Relaxed structures from a DFT study of W (Im-3m); in biaxial tension in (111)

They can include metastable forms, forms that only their symmetry keeps from distorting, and reference structures, such as a clean host or a free molecule. Many lattices were held, and may come from another functional.

The crystal (W), relaxed in r2SCAN with its biaxial tensile strain held at 0.8% and its other strains free:
{"group": "R-3m", "cell": {"a": 4.515, "c": 2.725}, "sites": [["W", "3a", 0, 0, 0]]}

The crystal (W), relaxed in r2SCAN with its biaxial tensile strain held at 2% and its other strains free:
{"group": "R-3m", "cell": {"a": 4.568, "c": 2.702}, "sites": [["W", "3a", 0, 0, 0]]}

The crystal (W), relaxed in r2SCAN with its biaxial tensile strain held at 4% and its other strains free:
{"group": "R-3m", "cell": {"a": 4.658, "c": 2.668}, "sites": [["W", "3a", 0, 0, 0]]}

The crystal (W), relaxed in r2SCAN with its biaxial tensile strain held at 6% and its other strains free:
{"group": "R-3m", "cell": {"a": 4.747, "c": 2.641}, "sites": [["W", "3a", 0, 0, 0]]}

The crystal (W), relaxed in r2SCAN with its biaxial tensile strain held at 8% and its other strains free:
{"group": "R-3m", "cell": {"a": 4.837, "c": 2.619}, "sites": [["W", "3a", 0, 0, 0]]}

The crystal (W), relaxed in r2SCAN with its biaxial tensile strain held at 10% and its other strains free:
{"group": "R-3m", "cell": {"a": 4.927, "c": 2.599}, "sites": [["W", "3a", 0, 0, 0]]}

The crystal (W), relaxed in r2SCAN with its biaxial tensile strain held at 12% and its other strains free:
{"group": "R-3m", "cell": {"a": 5.016, "c": 2.582}, "sites": [["W", "3a", 0, 0, 0]]}

The crystal (W), relaxed in r2SCAN with its biaxial tensile strain held at 14% and its other strains free:
{"group": "R-3m", "cell": {"a": 5.106, "c": 2.565}, "sites": [["W", "3a", 0, 0, 0]]}

The crystal (W), relaxed in r2SCAN with its biaxial tensile strain held at 16% and its other strains free:
{"group": "R-3m", "cell": {"a": 5.195, "c": 2.549}, "sites": [["W", "3a", 0, 0, 0]]}

The crystal (W), relaxed in r2SCAN with its biaxial tensile strain held at 18% and its other strains free:
{"group": "R-3m", "cell": {"a": 5.285, "c": 2.533}, "sites": [["W", "3a", 0, 0, 0]]}

The crystal (W), relaxed in r2SCAN with its biaxial tensile strain held at 22% and its other strains free:
{"group": "R-3m", "cell": {"a": 5.464, "c": 2.498}, "sites": [["W", "3a", 0, 0, 0]]}

The crystal (W), relaxed in r2SCAN with its biaxial tensile strain held at 24% and its other strains free:
{"group": "R-3m", "cell": {"a": 5.554, "c": 2.478}, "sites": [["W", "3a", 0, 0, 0]]}

The crystal (W), relaxed in r2SCAN with its biaxial tensile strain held at 20% and its other strains free:
{"group": "R-3m", "cell": {"a": 5.374, "c": 2.516}, "sites": [["W", "3a", 0, 0, 0]]}

The crystal (W), relaxed in PBEsol with its biaxial tensile strain held at 0.8% and its other strains free:
{"group": "R-3m", "cell": {"a": 4.495, "c": 2.713}, "sites": [["W", "3a", 0, 0, 0]]}

The crystal (W), relaxed in PBEsol with its biaxial tensile strain held at 2% and its other strains free:
{"group": "R-3m", "cell": {"a": 4.549, "c": 2.688}, "sites": [["W", "3a", 0, 0, 0]]}

The crystal (W), relaxed in PBEsol with its biaxial tensile strain held at 4% and its other strains free:
{"group": "R-3m", "cell": {"a": 4.638, "c": 2.654}, "sites": [["W", "3a", 0, 0, 0]]}

The crystal (W), relaxed in PBEsol with its biaxial tensile strain held at 6% and its other strains free:
{"group": "R-3m", "cell": {"a": 4.727, "c": 2.626}, "sites": [["W", "3a", 0, 0, 0]]}

The crystal (W), relaxed in PBEsol with its biaxial tensile strain held at 8% and its other strains free:
{"group": "R-3m", "cell": {"a": 4.817, "c": 2.603}, "sites": [["W", "3a", 0, 0, 0]]}

The crystal (W), relaxed in PBEsol with its biaxial tensile strain held at 10% and its other strains free:
{"group": "R-3m", "cell": {"a": 4.906, "c": 2.584}, "sites": [["W", "3a", 0, 0, 0]]}

The crystal (W), relaxed in PBEsol with its biaxial tensile strain held at 12% and its other strains free:
{"group": "R-3m", "cell": {"a": 4.995, "c": 2.566}, "sites": [["W", "3a", 0, 0, 0]]}

The crystal (W), relaxed in PBEsol with its biaxial tensile strain held at 14% and its other strains free:
{"group": "R-3m", "cell": {"a": 5.084, "c": 2.549}, "sites": [["W", "3a", 0, 0, 0]]}

The crystal (W), relaxed in PBEsol with its biaxial tensile strain held at 16% and its other strains free:
{"group": "R-3m", "cell": {"a": 5.173, "c": 2.533}, "sites": [["W", "3a", 0, 0, 0]]}

The crystal (W), relaxed in PBEsol with its biaxial tensile strain held at 18% and its other strains free:
{"group": "R-3m", "cell": {"a": 5.262, "c": 2.518}, "sites": [["W", "3a", 0, 0, 0]]}

The crystal (W), relaxed in PBEsol with its biaxial tensile strain held at 22% and its other strains free:
{"group": "R-3m", "cell": {"a": 5.441, "c": 2.485}, "sites": [["W", "3a", 0, 0, 0]]}

The crystal (W), relaxed in PBEsol with its biaxial tensile strain held at 24% and its other strains free:
{"group": "R-3m", "cell": {"a": 5.53, "c": 2.468}, "sites": [["W", "3a", 0, 0, 0]]}

The crystal (W), relaxed in PBEsol with its biaxial tensile strain held at 20% and its other strains free:
{"group": "R-3m", "cell": {"a": 5.352, "c": 2.502}, "sites": [["W", "3a", 0, 0, 0]]}

The crystal (W), relaxed in RPBE with its biaxial tensile strain held at 0.8% and its other strains free:
{"group": "R-3m", "cell": {"a": 4.556, "c": 2.75}, "sites": [["W", "3a", 0, 0, 0]]}

The crystal (W), relaxed in RPBE with its biaxial tensile strain held at 2% and its other strains free:
{"group": "R-3m", "cell": {"a": 4.61, "c": 2.726}, "sites": [["W", "3a", 0, 0, 0]]}

The crystal (W), relaxed in RPBE with its biaxial tensile strain held at 4% and its other strains free:
{"group": "R-3m", "cell": {"a": 4.7, "c": 2.691}, "sites": [["W", "3a", 0, 0, 0]]}

The crystal (W), relaxed in RPBE with its biaxial tensile strain held at 6% and its other strains free:
{"group": "R-3m", "cell": {"a": 4.791, "c": 2.664}, "sites": [["W", "3a", 0, 0, 0]]}

The crystal (W), relaxed in RPBE with its biaxial tensile strain held at 8% and its other strains free:
{"group": "R-3m", "cell": {"a": 4.881, "c": 2.642}, "sites": [["W", "3a", 0, 0, 0]]}

The crystal (W), relaxed in RPBE with its biaxial tensile strain held at 10% and its other strains free:
{"group": "R-3m", "cell": {"a": 4.971, "c": 2.622}, "sites": [["W", "3a", 0, 0, 0]]}

The crystal (W), relaxed in RPBE with its biaxial tensile strain held at 12% and its other strains free:
{"group": "R-3m", "cell": {"a": 5.062, "c": 2.605}, "sites": [["W", "3a", 0, 0, 0]]}

The crystal (W), relaxed in RPBE with its biaxial tensile strain held at 14% and its other strains free:
{"group": "R-3m", "cell": {"a": 5.152, "c": 2.589}, "sites": [["W", "3a", 0, 0, 0]]}

The crystal (W), relaxed in RPBE with its biaxial tensile strain held at 16% and its other strains free:
{"group": "R-3m", "cell": {"a": 5.243, "c": 2.573}, "sites": [["W", "3a", 0, 0, 0]]}

The crystal (W), relaxed in RPBE with its biaxial tensile strain held at 18% and its other strains free:
{"group": "R-3m", "cell": {"a": 5.333, "c": 2.558}, "sites": [["W", "3a", 0, 0, 0]]}

The crystal (W), relaxed in RPBE with its biaxial tensile strain held at 22% and its other strains free:
{"group": "R-3m", "cell": {"a": 5.514, "c": 2.526}, "sites": [["W", "3a", 0, 0, 0]]}

The crystal (W), relaxed in RPBE with its biaxial tensile strain held at 24% and its other strains free:
{"group": "R-3m", "cell": {"a": 5.604, "c": 2.51}, "sites": [["W", "3a", 0, 0, 0]]}

The crystal (W), relaxed in RPBE with its biaxial tensile strain held at 20% and its other strains free:
{"group": "R-3m", "cell": {"a": 5.423, "c": 2.542}, "sites": [["W", "3a", 0, 0, 0]]}
